Relaxed structures from a DFT study of the gas-phase oxidative addition W(CO)5 + SiH2Cl2 → W(SiH2Cl)Cl(CO)5

They can include metastable forms and fragments. Learned potentials proposed many of the starting structures.

A free molecule (5 C, 2 Cl, 2 H, 5 O, 1 Si and 1 W atoms, singlet), relaxed in ωB97X-D3(BJ):
16
pbc="F F F"
W 0.343 0.42 0.362
C 1.78 -0.267 1.733
O 2.585 -0.601 2.455
C -0.831 1.465 1.77
O -1.441 2.057 2.517
C -0.775 1.574 -0.975
O -1.339 2.254 -1.685
C -0.657 -1.135 1.115
O -1.206 -2.003 1.631
C 1.764 -0.245 -0.992
O 2.567 -0.58 -1.723
Cl 1.712 2.469 0.473
Si -0.789 -1.128 -1.367
H -0.435 -2.563 -1.262
H -0.421 -0.675 -2.732
Cl -2.857 -1.041 -1.318
